Relaxed surfaces of Zr5Au7Ir3 (Cm)

Miller indices refer to the conventional cell with roughly a = 8.8 Å, b = 5.0 Å, c = 13.2 Å, beta = 109.3°. A slab's termination, or an adsorbate's site, needn't be the most stable one. Unless it was free, the lattice is the bulk crystal's, which may come from another functional.

A (001) slab (7 Au, 3 Ir and 5 Zr atoms), relaxed in RPBE with the first 3 atoms held:
15
Lattice="5.0235 0 0 2.5117 4.4744 0 0 0 25.2059" pbc="T T F"
Zr 2.512 0.093 12.622
Au 5.023 1.545 12.625
Au 2.512 3.064 12.622
Au 5.023 1.704 7.466
Au 2.512 3.213 7.522
Zr 2.512 0.258 7.727
Zr 5.023 0.075 10.058
Ir 2.512 1.345 10.116
Au 5.023 2.976 10.115
Ir 2.512 1.354 15.131
Au 5.023 2.965 15.125
Zr 5.023 0.022 15.228
Ir 2.512 3.275 17.423
Zr 2.512 0.23 17.502
Au 5.023 1.688 17.828

A (001) slab with CO added as an adsorbate (7 Au, 1 C, 3 Ir, 1 O and 5 Zr atoms), relaxed in RPBE with the first 9 atoms held:
17
Lattice="5.0235 0 0 2.5117 4.4744 0 0 0 25.2059" pbc="T T F"
Au 5.023 1.704 6.216
Au 2.512 3.213 6.272
Zr 2.512 0.258 6.477
Zr 5.023 0.075 8.808
Ir 2.512 1.345 8.866
Au 5.023 2.976 8.865
Zr 2.512 0.093 11.372
Au 5.023 1.545 11.375
Au 2.512 3.064 11.372
Zr 5.026 0.046 13.943
Au 5.026 2.98 13.862
Ir 2.514 1.35 13.952
Zr 2.516 0.132 16.276
Au 5.028 1.588 16.435
Ir 2.516 3.024 16.373
C 2.514 3.32 18.217
O 2.512 3.495 19.373
